Relaxed structures from a DFT study of these cases:
- tetrakis(dimethylamido)hafnium adsorbed on a full inhibitor layer of aniline (bound by aniline + OH* → C6H6N* + H2O; 2.7 per nm²) on amorphous MoO3 with 4.1 OH per nm² (a model of molybdenum's native oxide)
- the reaction Hf(NMe2)4 → Hf(NMe2)3* + NMe2* (Hf(NMe2)4 = tetrakis(dimethylamido)hafnium) at a full inhibitor layer of aniline (bound by aniline + OH* → C6H6N* + H2O; 2.7 per nm²) on amorphous MoO3 with 4.1 OH per nm² (a model of molybdenum's native oxide)
- the reaction [C6H6N]* + Hf(NMe2)4 → NMe2* + [C6H6N]Hf(NMe2)3 (Hf(NMe2)4 = tetrakis(dimethylamido)hafnium) at a full inhibitor layer of aniline (bound by aniline + OH* → C6H6N* + H2O; 2.7 per nm²) on amorphous MoO3 with 4.1 OH per nm² (a model of molybdenum's native oxide)
- the reaction O-H* + Hf(NMe2)4 → O-Hf(NMe2)3* + HNMe2 (Hf(NMe2)4 = tetrakis(dimethylamido)hafnium) at a full inhibitor layer of aniline (bound by aniline + OH* → C6H6N* + H2O; 2.7 per nm²) on amorphous MoO3 with 4.1 OH per nm² (a model of molybdenum's native oxide)
- tetrakis(dimethylamido)hafnium adsorbed on a full inhibitor layer of aniline (bound by aniline + OH* → C6H6N* + H2O; 2.7 per nm²), less one molecule per cell, on amorphous MoO3 with 4.1 OH per nm² (a model of molybdenum's native oxide)
- the reaction O-H* + Hf(NMe2)4 → O-Hf(NMe2)3* + HNMe2 (Hf(NMe2)4 = tetrakis(dimethylamido)hafnium) at a full inhibitor layer of aniline (bound by aniline + OH* → C6H6N* + H2O; 2.7 per nm²), less one molecule per cell, on amorphous MoO3 with 4.1 OH per nm² (a model of molybdenum's native oxide)
- the reaction [C6H5N]H* + Hf(NMe2)4 → [C6H5N]Hf(NMe2)3* + HNMe2 (Hf(NMe2)4 = tetrakis(dimethylamido)hafnium) at a full inhibitor layer of aniline (bound by aniline + OH* → C6H6N* + H2O; 2.7 per nm²), less one molecule per cell, on amorphous MoO3 with 4.1 OH per nm² (a model of molybdenum's native oxide)

They can include metastable forms and reference structures, such as a clean host or a free molecule. Learned potentials proposed many of the starting structures, and made any amorphous part.

A slab (C32H50HfMo24N8O71), relaxed in r2SCAN+rVV10 with the first 43 atoms held:
186
Lattice="13 0 0 -6.5 11.2583 0 0 0 32.5" pbc="T T F"
O -2.151 4.494 6
O -0.95 9.185 7.229
O 8.567 1.091 7.396
Mo -2.117 4.834 7.626
O -1.539 6.527 7.747
O 6.435 5.624 7.984
O 9.152 5.327 8.115
O -0.499 4.087 8.322
O 10.257 3.019 8.43
O 5.813 8.746 8.506
O 2.169 2.164 8.592
O 3.189 4.625 8.637
Mo -1.074 8.255 8.609
O 0.763 7.199 8.722
Mo 8.963 1.84 8.828
O 2.924 8.847 8.979
O 7.749 3.328 9.081
Mo 7.602 5.463 9.164
O -2.623 8.65 9.317
O 4.824 2.537 9.488
Mo 2.947 3.269 9.6
O 0.022 9.267 9.84
O 9.829 0.616 9.915
O -0.38 1.605 9.937
O 7.693 7.056 9.885
Mo 1.635 8.255 9.87
Mo -0.291 3.282 9.985
O -5.095 9.765 10.029
O 7.378 1.193 10.089
Mo 6.277 8.704 10.109
O -2.503 11.09 10.23
Mo 6.331 2.698 10.397
O 1.331 3.843 10.587
O 6.424 4.612 10.554
O -1.199 6.78 10.633
O 5.244 7.024 10.683
O 5.21 9.742 10.908
Mo -3.538 9.984 10.949
O 9.081 5.018 10.977
O -1.529 3.874 11.064
O 2.178 7.141 11.236
O 3.85 4.557 11.278
O 2.118 9.838 11.312
O 2.913 2.04 11.463
Mo 9.076 0.242 11.634
O 9.136 2.432 11.69
Mo 4.887 5.781 11.893
O -2.71 8.573 11.998
O 6.051 2.496 12.07
Mo 9.668 4.04 12.286
Mo -1.513 7.209 12.259
O -4.112 10.868 12.353
O 7.141 8.375 12.538
O 10.381 0.149 12.67
O 0.133 7.769 12.758
O 7.639 0.552 12.903
O -2.12 5.687 12.924
O 6.169 5.191 13.02
O 3.913 6.71 13.091
O 4.657 0.739 13.215
Mo 2.775 1.658 13.159
Mo 2.013 7.306 13.22
O 0.877 1.843 13.439
O 11.117 3.008 13.533
O 8.581 4.329 13.618
Mo 6.241 1.143 13.886
O 3.369 3.064 13.862
O 2.328 8.715 14.12
O 1.571 6.056 14.267
Mo 7.218 8.362 14.268
Mo -0.647 2.17 14.471
O -1.883 7.753 14.494
O 6.401 2.79 14.638
O 2.838 0.606 14.931
Mo 6.593 4.695 14.873
O 7.235 6.664 14.885
O -4.278 9.014 14.948
O 5.876 9.252 15.007
O 11.732 0.658 15.17
O 6.34 0.099 15.254
O 5.089 5.028 15.505
H 3.205 9.511 15.574
H -1.244 10.454 15.749
O -0.191 3.161 15.771
H 8.602 6.466 15.876
Mo -2.391 8.037 16.114
H 1.963 7.635 16.174
O -2.033 9.979 16.173
O 7.666 4.554 16.309
O -3.555 6.398 16.394
O 9.797 2.989 16.469
N 3.578 9.717 16.507
Mo -3.868 10.978 16.459
O -5.635 10.993 16.569
Mo 5.377 10.45 16.698
O -1.171 7.436 17.085
C 2.092 7.937 17.204
H 7.214 2.169 17.266
H -1.061 4.205 17.292
Mo 9.443 4.45 17.268
H 3.751 4.923 17.449
H 5.635 6.505 17.37
H 10.711 1.328 17.52
H -4.774 8.646 17.472
N -3.825 9.011 17.538
C 2.915 9.033 17.514
O 3.149 0.748 17.686
H 6.475 0.648 17.781
H 8.23 0.794 17.77
N 11.405 0.68 17.897
O 5.87 9.438 17.948
C 7.304 1.352 17.986
N -1.722 4.629 17.95
H 0.892 6.356 17.96
C 1.49 7.218 18.216
C 4.069 4.575 18.439
C 5.805 6.223 18.419
H 3.847 3.508 18.502
H 0.636 3.746 18.632
H -1.378 9.496 18.601
N 5.484 4.829 18.653
H 6.856 6.426 18.657
O 8.629 4.286 18.797
C -3.465 9.04 18.923
C 3.087 9.393 18.863
H 5.183 6.9 19.027
H 3.71 10.235 19.122
H -5.843 11.185 19.13
C 11.781 0.985 19.194
C -1.116 4.886 19.165
H 3.451 5.103 19.184
N 7.261 1.839 19.337
C -2.153 9.301 19.332
C 0.142 4.307 19.42
H 4.628 1.564 19.522
C 1.642 7.592 19.548
H 10.014 2.17 19.569
H 7.529 8.626 19.581
C -0.03 0.488 19.748
C 2.438 8.686 19.862
C -4.446 8.803 19.89
C 10.931 1.77 19.994
Hf 6.62 3.74 19.969
H -2.7 6.108 19.973
H 8.506 0.35 20.168
C -1.751 5.621 20.173
H 0.281 11.243 20.208
C 7.514 0.802 20.302
H 1.149 7.027 20.328
C 4.332 1.796 20.546
H 3.263 2.064 20.525
C 0.715 4.41 20.672
C -1.833 9.291 20.679
H 1.673 3.938 20.86
H 2.566 8.992 20.894
H -0.805 9.463 20.976
C 0.28 0.742 21.074
H 4.417 0.866 21.131
N 5.144 2.853 21.113
C -4.116 8.826 21.24
H 7.445 1.193 21.322
C 11.245 1.998 21.322
H 5.408 5.838 21.259
C -1.159 5.721 21.424
H 1.21 0.359 21.479
N 7.316 4.955 21.456
H 6.717 6.99 21.548
C -2.808 9.06 21.643
C 0.062 5.109 21.686
C 6.352 5.985 21.799
C -0.584 1.485 21.872
H 10.575 2.589 21.934
H 9.254 4.326 21.908
H -4.891 8.662 21.979
H 8.956 6.038 22.213
H -1.656 6.293 22.198
C 8.504 5.035 22.26
C 4.777 3.079 22.49
H 3.73 3.413 22.585
H 0.514 5.192 22.668
H -2.552 9.068 22.696
H -0.339 1.68 22.909
H 5.42 3.828 22.949
H 6.113 5.977 22.874
H 4.862 2.151 23.08
H 8.298 4.824 23.323

A slab (C32H50HfMo24N8O71), relaxed in r2SCAN+rVV10 with the first 43 atoms held:
186
Lattice="13 0 0 -6.5 11.2583 0 0 0 32.5" pbc="T T F"
O -2.151 4.494 6
O -0.95 9.185 7.229
O 8.567 1.091 7.396
Mo -2.117 4.834 7.626
O -1.539 6.527 7.747
O 6.435 5.624 7.984
O 9.152 5.327 8.115
O -0.499 4.087 8.322
O 10.257 3.019 8.43
O 5.813 8.746 8.506
O 2.169 2.164 8.592
O 3.189 4.625 8.637
Mo -1.074 8.255 8.609
O 0.763 7.199 8.722
Mo 8.963 1.84 8.828
O 2.924 8.847 8.979
O 7.749 3.328 9.081
Mo 7.602 5.463 9.164
O -2.623 8.65 9.317
O 4.824 2.537 9.488
Mo 2.947 3.269 9.6
O 0.022 9.267 9.84
O 9.829 0.616 9.915
O -0.38 1.605 9.937
O 7.693 7.056 9.885
Mo 1.635 8.255 9.87
Mo -0.291 3.282 9.985
O -5.095 9.765 10.029
O 7.378 1.193 10.089
Mo 6.277 8.704 10.109
O -2.503 11.09 10.23
Mo 6.331 2.698 10.397
O 1.331 3.843 10.587
O 6.424 4.612 10.554
O -1.199 6.78 10.633
O 5.244 7.024 10.683
O 5.21 9.742 10.908
Mo -3.538 9.984 10.949
O 9.081 5.018 10.977
O -1.529 3.874 11.064
O 2.178 7.141 11.236
O 3.85 4.557 11.278
O 2.118 9.838 11.312
O 2.904 2.034 11.448
Mo 9.073 0.239 11.634
O 9.138 2.44 11.705
Mo 4.89 5.777 11.895
O -2.711 8.574 11.98
O 6.056 2.497 12.071
Mo 9.679 4.047 12.286
Mo -1.509 7.215 12.256
O 7.169 8.312 12.445
O -4.108 10.862 12.358
O 10.385 0.152 12.664
O 0.132 7.765 12.758
O 7.639 0.543 12.904
O -2.115 5.698 12.939
O 6.153 5.184 13.04
Mo 2.761 1.671 13.148
O 3.911 6.703 13.101
O 4.636 0.789 13.227
Mo 1.999 7.223 13.238
O 0.842 1.76 13.408
O 11.127 3.001 13.539
O 8.602 4.352 13.629
O 3.284 3.116 13.829
Mo 6.244 1.167 13.876
O 1.508 5.875 14.125
Mo 7.197 8.36 14.174
O 2.236 8.548 14.28
Mo -0.666 2.094 14.45
O -1.916 7.869 14.444
O 6.465 2.793 14.629
O -4.331 9.072 14.835
O 5.783 9.232 14.818
Mo 6.655 4.714 14.886
O 7.253 6.688 14.875
O 2.842 0.696 14.961
O 11.642 0.604 15.151
O 6.314 0.136 15.266
O 5.172 4.996 15.589
H 2.908 9.681 15.747
O -0.143 3.051 15.751
H 8.619 6.522 15.824
H -1.3 10.555 15.791
Mo -2.406 8.126 16.068
O -2.092 10.071 16.211
O -3.521 6.46 16.316
O 7.752 4.559 16.355
O -5.706 10.973 16.417
O 9.938 3.012 16.483
Mo -3.951 11.033 16.452
N 3.442 9.804 16.612
Mo 5.333 10.293 16.552
H 0.889 9.17 16.663
H -0.945 4.372 16.927
H 6.006 1.687 16.964
O -1.127 7.567 16.987
Mo 9.558 4.51 17.192
H -4.871 8.621 17.231
N -3.957 9.028 17.423
H 8.328 1.184 17.47
H 11.062 1.235 17.564
N -1.544 4.819 17.629
H 1.068 4.945 17.605
O 5.957 9.141 17.627
C 1.332 9.258 17.649
O 2.953 0.785 17.738
H 5.926 4.937 17.843
C 2.705 9.542 17.753
N 11.615 0.447 17.91
C 5.845 2.006 18.003
H 5.087 2.792 18.016
H 5.775 6.687 17.959
H 4.416 5.653 18.421
H 5.419 1.134 18.527
C 8.099 1.429 18.519
C 0.626 5.311 18.525
C 5.511 5.743 18.459
N 7.072 2.431 18.612
C -0.775 5.37 18.636
H -0.486 8.887 18.701
O 8.959 4.447 18.842
C -3.706 8.846 18.816
C 0.565 9.115 18.789
H 7.782 0.491 18.998
C 12.33 0.791 19.041
H 9.021 1.762 19.005
H -1.43 2.799 19.03
H 7.829 7.271 18.997
C 3.283 9.599 19.038
H -2.216 10.389 18.98
H 4.34 9.76 19.159
H 6.792 10.135 19.325
H 2.496 5.637 19.496
C -4.431 7.875 19.512
C -2.761 9.612 19.501
C -0.794 2.093 19.552
C 1.419 5.688 19.591
C -6.331 11.139 19.705
N 6.032 5.665 19.81
C -1.352 5.878 19.808
H -2.428 5.958 19.889
Hf 7.141 3.99 20.053
C 1.132 9.233 20.055
H 3.769 2.251 20.163
C 2.497 9.453 20.17
H 5.72 7.686 20.344
H 3.962 4.005 20.371
C -0.101 2.477 20.685
H 4.368 6.606 20.704
C 5.468 6.668 20.679
C 0.852 0.272 20.843
C 4.192 3.035 20.813
H 10.117 3.296 20.823
C 0.845 6.137 20.777
H 5.672 0.778 20.863
C -0.54 6.242 20.871
C -4.217 7.678 20.87
H 0.512 9.124 20.936
C -2.55 9.403 20.856
N 5.612 2.883 20.996
H -0.201 3.491 21.052
H 2.965 9.518 21.146
C 0.724 1.567 21.34
H -5.002 10.815 21.338
H 8.218 6.91 21.385
H -1.822 10.014 21.377
C 5.936 1.597 21.556
H 1.474 6.431 21.608
C -3.276 8.441 21.55
N 8.341 3.978 21.699
H 5.835 6.55 21.701
H 7.006 1.522 21.767
H 3.657 2.96 21.774
C 9.718 3.555 21.803
H -0.998 6.618 21.778
H 1.269 1.867 22.226
H 10.358 4.348 22.219
H 5.384 1.412 22.491
H 9.827 2.674 22.456
H -3.113 8.29 22.611
H 6.744 4.627 22.903
C 7.797 4.342 22.989
H 8.344 5.187 23.437
H 7.85 3.506 23.704

A slab (C24H26Mo24N4O71), relaxed in r2SCAN+rVV10 with the first 43 atoms held:
149
Lattice="13 0 0 -6.5 11.2583 0 0 0 30" pbc="T T F"
O -2.151 4.494 6
O -0.95 9.185 7.229
O 8.567 1.091 7.396
Mo -2.117 4.834 7.626
O -1.539 6.527 7.747
O 6.435 5.624 7.984
O 9.152 5.327 8.115
O -0.499 4.087 8.322
O 10.257 3.019 8.43
O 5.813 8.746 8.506
O 2.169 2.164 8.592
O 3.189 4.625 8.637
Mo -1.074 8.255 8.609
O 0.763 7.199 8.722
Mo 8.963 1.84 8.828
O 2.924 8.847 8.979
O 7.749 3.328 9.081
Mo 7.602 5.463 9.164
O -2.623 8.65 9.317
O 4.824 2.537 9.488
Mo 2.947 3.269 9.6
O 0.022 9.267 9.84
O 9.829 0.616 9.915
O -0.38 1.605 9.937
O 7.693 7.056 9.885
Mo 1.635 8.255 9.87
Mo -0.291 3.282 9.985
O -5.095 9.765 10.029
O 7.378 1.193 10.089
Mo 6.277 8.704 10.109
O -2.503 11.09 10.23
Mo 6.331 2.698 10.397
O 1.331 3.843 10.587
O 6.424 4.612 10.554
O -1.199 6.78 10.633
O 5.244 7.024 10.683
O 5.21 9.742 10.908
Mo -3.538 9.984 10.949
O 9.081 5.018 10.977
O -1.529 3.874 11.064
O 2.178 7.141 11.236
O 3.85 4.557 11.278
O 2.118 9.838 11.312
O 2.918 2.03 11.438
Mo 9.055 0.247 11.625
O 9.118 2.434 11.681
Mo 4.889 5.779 11.899
O -2.718 8.57 11.984
O 6.048 2.511 12.072
Mo 9.672 4.035 12.28
Mo -1.516 7.211 12.257
O 7.128 8.31 12.434
O -4.111 10.866 12.353
O 10.357 0.166 12.667
O 0.129 7.767 12.753
O 7.603 0.547 12.894
O -2.125 5.695 12.934
Mo 2.726 1.667 13.134
O 6.132 5.178 13.073
O 3.908 6.705 13.088
O 4.642 0.779 13.215
Mo 1.984 7.233 13.234
O 0.821 1.767 13.329
O 11.101 2.999 13.519
O 8.585 4.332 13.61
O 3.266 3.1 13.827
Mo 6.223 1.176 13.878
O 1.516 5.887 14.136
Mo 7.199 8.35 14.166
O 2.241 8.563 14.261
Mo -0.673 2.086 14.411
O -1.894 7.837 14.453
O 6.404 2.829 14.631
O -4.34 9.108 14.78
O 2.812 0.673 14.923
Mo 6.675 4.71 14.921
O 7.313 6.668 14.854
O 5.802 9.189 14.867
O 11.693 0.586 15.108
O 6.305 0.163 15.261
O -0.09 3.038 15.686
O 5.227 5.056 15.672
H 2.957 9.788 15.667
H 8.684 6.468 15.825
H -1.315 10.53 15.791
Mo -2.373 8.079 16.086
O -2.1 10.036 16.186
O 7.811 4.542 16.269
O -3.461 6.413 16.323
O 9.951 2.891 16.403
Mo -3.947 11.006 16.425
H 0.851 9.606 16.45
O -5.707 11 16.474
N 3.451 9.861 16.559
Mo 5.348 10.306 16.6
H -0.786 4.352 16.817
O -1.073 7.585 17.009
Mo 9.733 4.416 17.147
H -4.883 8.575 17.072
N -3.989 8.974 17.349
N -1.398 4.76 17.533
C 1.236 9.61 17.462
H 10.767 1.122 17.608
O 3.032 0.733 17.699
H 1.211 4.737 17.672
O 5.947 9.182 17.711
C 2.624 9.683 17.652
N 11.478 0.457 17.921
H -0.679 9.551 18.39
C 0.738 5.184 18.54
C -0.661 5.289 18.58
C 0.387 9.58 18.55
O 9.154 4.277 18.731
H 7.745 7.078 18.676
C -3.862 8.717 18.75
C 3.132 9.639 18.967
C 12.114 0.891 19.065
H 4.196 9.634 19.143
H -5.886 10.595 19.108
H -2.509 10.338 19.158
H 10.749 2.539 19.34
C 8.404 7.666 19.306
C 0.23 0.221 19.595
H 2.575 5.539 19.566
C 1.497 5.631 19.606
C -3.035 9.487 19.569
C 11.624 2.032 19.728
C -1.279 5.887 19.686
H -2.355 6.005 19.708
C 0.891 9.575 19.847
C 2.265 9.584 20.045
C 0.847 0.705 20.735
C 0.881 6.196 20.719
C -0.504 6.326 20.748
C 8.501 7.385 20.661
H 0.212 9.541 20.69
C -0.748 2.503 20.865
C -2.938 9.192 20.922
H 2.673 9.556 21.048
H 1.716 0.186 21.12
H 7.925 6.566 21.075
H -1.126 3.395 21.349
C 0.371 1.848 21.371
H 1.479 6.554 21.548
C -3.666 8.144 21.475
H -0.991 6.789 21.598
H -2.302 9.803 21.551
H 0.87 2.228 22.254
H -3.594 7.928 22.534

A slab (C32H50HfMo24N8O71), relaxed in r2SCAN+rVV10 with the first 43 atoms held:
186
Lattice="13 0 0 -6.5 11.2583 0 0 0 32.5" pbc="T T F"
O -2.151 4.494 6
O -0.95 9.185 7.229
O 8.567 1.091 7.396
Mo -2.117 4.834 7.626
O -1.539 6.527 7.747
O 6.435 5.624 7.984
O 9.152 5.327 8.115
O -0.499 4.087 8.322
O 10.257 3.019 8.43
O 5.813 8.746 8.506
O 2.169 2.164 8.592
O 3.189 4.625 8.637
Mo -1.074 8.255 8.609
O 0.763 7.199 8.722
Mo 8.963 1.84 8.828
O 2.924 8.847 8.979
O 7.749 3.328 9.081
Mo 7.602 5.463 9.164
O -2.623 8.65 9.317
O 4.824 2.537 9.488
Mo 2.947 3.269 9.6
O 0.022 9.267 9.84
O 9.829 0.616 9.915
O -0.38 1.605 9.937
O 7.693 7.056 9.885
Mo 1.635 8.255 9.87
Mo -0.291 3.282 9.985
O -5.095 9.765 10.029
O 7.378 1.193 10.089
Mo 6.277 8.704 10.109
O -2.503 11.09 10.23
Mo 6.331 2.698 10.397
O 1.331 3.843 10.587
O 6.424 4.612 10.554
O -1.199 6.78 10.633
O 5.244 7.024 10.683
O 5.21 9.742 10.908
Mo -3.538 9.984 10.949
O 9.081 5.018 10.977
O -1.529 3.874 11.064
O 2.178 7.141 11.236
O 3.85 4.557 11.278
O 2.118 9.838 11.312
O 2.902 2.034 11.454
Mo 9.072 0.24 11.632
O 9.143 2.441 11.699
Mo 4.881 5.784 11.898
O -2.713 8.571 11.981
O 6.059 2.496 12.072
Mo 9.68 4.047 12.283
Mo -1.51 7.213 12.255
O -4.104 10.86 12.361
O 7.168 8.311 12.461
O 10.383 0.154 12.664
O 0.128 7.771 12.756
O 7.64 0.549 12.896
O -2.112 5.692 12.937
O 6.144 5.199 13.024
O 3.902 6.712 13.109
O 4.63 0.806 13.239
Mo 2.762 1.669 13.152
Mo 1.997 7.23 13.241
O 0.839 1.737 13.413
O 11.129 2.993 13.545
O 8.597 4.347 13.624
O 3.258 3.12 13.838
Mo 6.249 1.154 13.889
O 1.498 5.884 14.128
Mo 7.202 8.357 14.189
O 2.227 8.555 14.287
O -1.924 7.849 14.445
Mo -0.666 2.082 14.453
O 6.477 2.75 14.657
O -4.329 9.085 14.836
O 5.783 9.222 14.84
Mo 6.664 4.732 14.878
O 7.272 6.691 14.906
O 2.849 0.694 14.98
O 6.32 0.074 15.242
O 11.64 0.593 15.164
O 5.187 4.973 15.606
O -0.134 3.039 15.749
H 2.9 9.659 15.772
H -1.294 10.517 15.777
H 8.643 6.496 15.863
Mo -2.386 8.092 16.077
O -2.085 10.04 16.215
O -3.492 6.434 16.345
O 7.824 4.511 16.367
O -5.701 10.945 16.419
Mo -3.946 11 16.447
O 9.99 2.96 16.509
N 3.438 9.8 16.633
Mo 5.33 10.29 16.56
H 0.914 9.051 16.708
H 6.105 1.863 16.859
H -0.941 4.367 16.969
O -1.089 7.535 16.972
Mo 9.547 4.45 17.194
H -4.859 8.575 17.226
N -3.949 8.988 17.424
H 11.113 1.261 17.55
H 8.333 1.16 17.628
O 5.939 9.14 17.648
N -1.55 4.804 17.667
H 1.061 4.905 17.686
C 1.356 9.177 17.69
O 2.962 0.724 17.757
C 2.715 9.528 17.781
N 11.637 0.459 17.909
C 5.832 2.033 17.906
H 5.068 2.81 17.946
H 6.023 4.929 17.892
H 5.762 6.661 18.041
H 5.387 1.096 18.273
H 4.449 5.536 18.422
C 5.533 5.693 18.51
C 0.608 5.276 18.6
C 8 1.351 18.657
N 6.993 2.379 18.675
C -0.794 5.352 18.683
H -0.431 8.709 18.756
C -3.708 8.815 18.817
C 0.605 9.001 18.836
O 8.943 4.35 18.859
H 7.605 0.404 19.046
H 7.765 7.307 19.02
H -2.149 10.288 18.954
C 12.341 0.789 19.051
H -1.426 2.795 19.061
C 3.295 9.63 19.064
H 4.342 9.845 19.179
H 8.872 1.638 19.253
H 6.81 10.135 19.318
C -4.473 7.886 19.531
C -2.731 9.55 19.492
C -0.793 2.084 19.579
H 2.467 5.56 19.606
C 1.389 5.634 19.682
C -6.322 11.132 19.711
C -1.382 5.867 19.847
N 6.002 5.62 19.884
H -2.458 5.961 19.91
H 3.993 1.91 20.048
Hf 7.18 3.998 20.071
C 1.171 9.166 20.098
H 4.021 3.678 20.237
C 2.522 9.459 20.202
H 5.64 7.637 20.391
C -0.112 2.454 20.724
C 4.312 2.736 20.704
H 4.3 6.538 20.728
C 5.397 6.619 20.731
C 0.849 0.252 20.86
H 5.957 0.614 20.876
H 10.166 3.348 20.906
C 0.801 6.09 20.859
C -0.583 6.218 20.924
C -4.27 7.706 20.892
C -2.53 9.356 20.85
N 5.731 2.71 20.969
H 0.563 9.029 20.984
H -0.218 3.464 21.102
H 2.992 9.56 21.174
H -5.004 10.791 21.349
C 0.712 1.539 21.373
H 8.131 6.975 21.422
H -1.774 9.942 21.36
C 6.134 1.459 21.562
H 3.744 2.625 21.639
C -3.298 8.44 21.561
N 8.351 3.99 21.727
H 1.419 6.37 21.703
H 7.197 1.474 21.813
H 5.741 6.515 21.762
H -1.052 6.599 21.824
C 9.727 3.575 21.876
H 1.245 1.83 22.271
H 10.34 4.365 22.336
H 5.559 1.255 22.477
H 9.818 2.68 22.511
H -3.143 8.302 22.624
H 6.699 4.614 22.872
C 7.75 4.336 22.997
H 8.269 5.181 23.475
H 7.778 3.493 23.705

A slab (C24H26Mo24N4O71), relaxed in r2SCAN+rVV10 with the first 43 atoms held:
149
Lattice="13 0 0 -6.5 11.2583 0 0 0 30" pbc="T T F"
O -2.151 4.494 6
O -0.95 9.185 7.229
O 8.567 1.091 7.396
Mo -2.117 4.834 7.626
O -1.539 6.527 7.747
O 6.435 5.624 7.984
O 9.152 5.327 8.115
O -0.499 4.087 8.322
O 10.257 3.019 8.43
O 5.813 8.746 8.506
O 2.169 2.164 8.592
O 3.189 4.625 8.637
Mo -1.074 8.255 8.609
O 0.763 7.199 8.722
Mo 8.963 1.84 8.828
O 2.924 8.847 8.979
O 7.749 3.328 9.081
Mo 7.602 5.463 9.164
O -2.623 8.65 9.317
O 4.824 2.537 9.488
Mo 2.947 3.269 9.6
O 0.022 9.267 9.84
O 9.829 0.616 9.915
O -0.38 1.605 9.937
O 7.693 7.056 9.885
Mo 1.635 8.255 9.87
Mo -0.291 3.282 9.985
O -5.095 9.765 10.029
O 7.378 1.193 10.089
Mo 6.277 8.704 10.109
O -2.503 11.09 10.23
Mo 6.331 2.698 10.397
O 1.331 3.843 10.587
O 6.424 4.612 10.554
O -1.199 6.78 10.633
O 5.244 7.024 10.683
O 5.21 9.742 10.908
Mo -3.538 9.984 10.949
O 9.081 5.018 10.977
O -1.529 3.874 11.064
O 2.178 7.141 11.236
O 3.85 4.557 11.278
O 2.118 9.838 11.312
O 2.924 2.036 11.436
Mo 9.048 0.246 11.625
O 9.108 2.436 11.687
Mo 4.902 5.766 11.891
O -2.693 8.59 11.989
O 6.035 2.508 12.071
Mo 9.669 4.035 12.28
Mo -1.515 7.213 12.258
O -4.114 10.872 12.348
O 7.208 8.275 12.382
O 10.346 0.172 12.673
O 0.142 7.712 12.781
O 7.584 0.541 12.883
O -2.147 5.715 12.94
Mo 2.723 1.681 13.134
O 6.14 5.163 13.077
O 3.894 6.646 13.091
Mo 1.923 6.97 13.226
O 4.61 0.802 13.258
O 0.801 1.796 13.277
O 11.117 3.04 13.494
O 8.586 4.344 13.612
O 1.423 5.446 13.745
O 3.256 3.117 13.824
Mo 6.218 1.182 13.881
Mo 7.192 8.379 14.114
Mo -0.654 2.133 14.384
O -1.88 7.884 14.463
O 6.451 2.826 14.644
O 2.119 7.978 14.582
O 5.773 9.296 14.641
O -4.359 9.122 14.779
O 2.691 0.716 14.939
Mo 6.692 4.724 14.92
O 7.248 6.71 14.855
O 11.691 0.643 15.097
O 6.296 0.148 15.242
O -0.04 3.087 15.646
O 5.24 5.02 15.686
H 8.661 6.551 15.839
H -1.344 10.606 15.816
Mo -2.385 8.185 16.078
H 3.152 8.879 16.055
O 10.093 3.054 16.23
O -2.165 10.129 16.165
O 7.85 4.582 16.261
O -3.472 6.499 16.314
N 3.339 9.833 16.377
H 9.164 1.161 16.508
Mo 5.227 10.283 16.461
O -5.781 10.971 16.53
Mo -4.033 11.05 16.453
H -0.721 4.496 16.701
O -1.095 7.74 17.044
C 2.226 10.372 17.003
C 8.545 0.498 17.098
Mo 9.804 4.518 17.069
H -4.919 8.61 17.07
O 5.841 8.921 17.26
N -4.025 9.014 17.347
H 10.997 1.213 17.442
N -1.323 4.882 17.436
H 1.288 4.937 17.502
H 1.437 8.438 17.546
C 1.319 9.512 17.639
O 2.936 0.785 17.727
N 11.449 0.38 17.825
C 7.526 1.016 17.883
H 7.394 2.091 17.944
C 0.826 5.37 18.383
C 0.317 10.041 18.433
C -0.575 5.414 18.471
C 6.669 0.162 18.568
O 9.267 4.262 18.653
H 7.673 7.166 18.715
C -3.875 8.755 18.74
H -0.345 9.36 18.955
C 12.005 0.639 19.064
H 11.24 2.655 19.115
H -2.435 10.307 19.081
H 5.876 0.572 19.183
H 2.681 5.825 19.338
C 8.372 7.731 19.324
H 6.397 9.949 19.308
C 1.601 5.866 19.416
C -2.988 9.49 19.526
C 11.843 1.916 19.629
C -1.18 5.976 19.602
H -2.26 6.042 19.664
C 6.267 10.933 19.739
C 0.999 6.418 20.545
C -0.389 6.467 20.629
C 8.512 7.447 20.675
C -0.542 2.226 20.828
C -2.848 9.192 20.873
C -6.129 11.255 20.941
H 7.924 6.65 21.113
H -0.656 3.222 21.24
H 1.608 6.819 21.346
H -5.527 10.509 21.445
C 0.227 1.271 21.487
H -0.866 6.908 21.496
C -3.594 8.173 21.455
H -2.155 9.77 21.473
H 0.716 1.519 22.42
H -3.486 7.949 22.51
